Relaxed structures: Im-3m V(110) on P63/mmc PdTe(10-10)

4 cells of V(110) on 1 of PdTe(10-10), with [1-10] along [1-210]; the film is strained by −1.0% and −4.2% in the plane and +3.3% along its normal. The learned potential PET-MAD placed the film on the substrate, for up to three pairs of terminations. DFT then relaxed up to 6 Å on each side of the interface, with the rest of the substrate held and the rest of the film rigid, and the same atoms of each slab alone.

The interface (Pd8Te8V24), relaxed in r2SCAN+rVV10:
40
Lattice="4.1701 0 0 0 5.7084 0 0 0 38.4" pbc="T T F"
Te 0.007 1.414 6.564
Pd 2.09 0.009 7.769
Pd 2.092 2.82 7.763
Te 0.005 4.269 8.783
Te 2.086 1.422 10.16
Pd 4.169 2.861 11.291
Pd 0 5.695 11.289
Te 2.085 4.281 12.487
Te 0 1.427 13.69
Pd 2.086 0.004 14.896
Pd 2.081 2.856 14.934
Te 0.001 4.302 16.004
Te 2.089 1.377 17.299
Pd 0.004 2.545 19.067
Pd 0.004 5.692 19.059
Te 2.089 4.134 19.159
V 2.094 2.634 21.343
V 0.006 4.126 21.292
V 2.088 5.616 21.35
V 0.006 1.268 21.363
V 2.093 1.267 23.488
V 0.007 2.708 23.495
V 2.093 4.119 23.471
V 0.007 5.535 23.493
V 0.006 1.268 25.648
V 2.092 2.7 25.643
V 2.091 5.542 25.644
V 0.007 4.122 25.651
V 2.091 1.264 27.852
V 0.006 2.691 27.852
V 2.091 4.118 27.852
V 0.006 5.545 27.852
V 0.007 1.26 30.026
V 2.092 2.687 30.026
V 0.007 4.114 30.026
V 2.092 5.542 30.026
V 2.094 1.258 32.072
V 0.009 2.685 32.072
V 2.094 4.112 32.072
V 0.009 5.539 32.072

The strained slab of Im-3m V(110) alone (V24), relaxed in r2SCAN+rVV10:
24
Lattice="4.1701 0 0 0 5.7084 0 0 0 24" pbc="T T F"
V 0.041 1.25 6.649
V 2.128 2.677 6.648
V 0.041 4.104 6.649
V 2.127 5.531 6.648
V 2.127 1.251 8.727
V 0.042 2.678 8.727
V 2.127 4.105 8.727
V 0.042 5.532 8.727
V 0.042 1.252 10.88
V 2.128 2.679 10.88
V 0.042 4.106 10.88
V 2.128 5.533 10.88
V 2.127 1.252 13.08
V 0.042 2.679 13.08
V 2.127 4.106 13.08
V 0.042 5.534 13.08
V 0.043 1.249 15.254
V 2.128 2.676 15.254
V 0.043 4.103 15.254
V 2.128 5.53 15.254
V 2.129 1.246 17.3
V 0.044 2.673 17.3
V 2.129 4.101 17.3
V 0.044 5.528 17.3
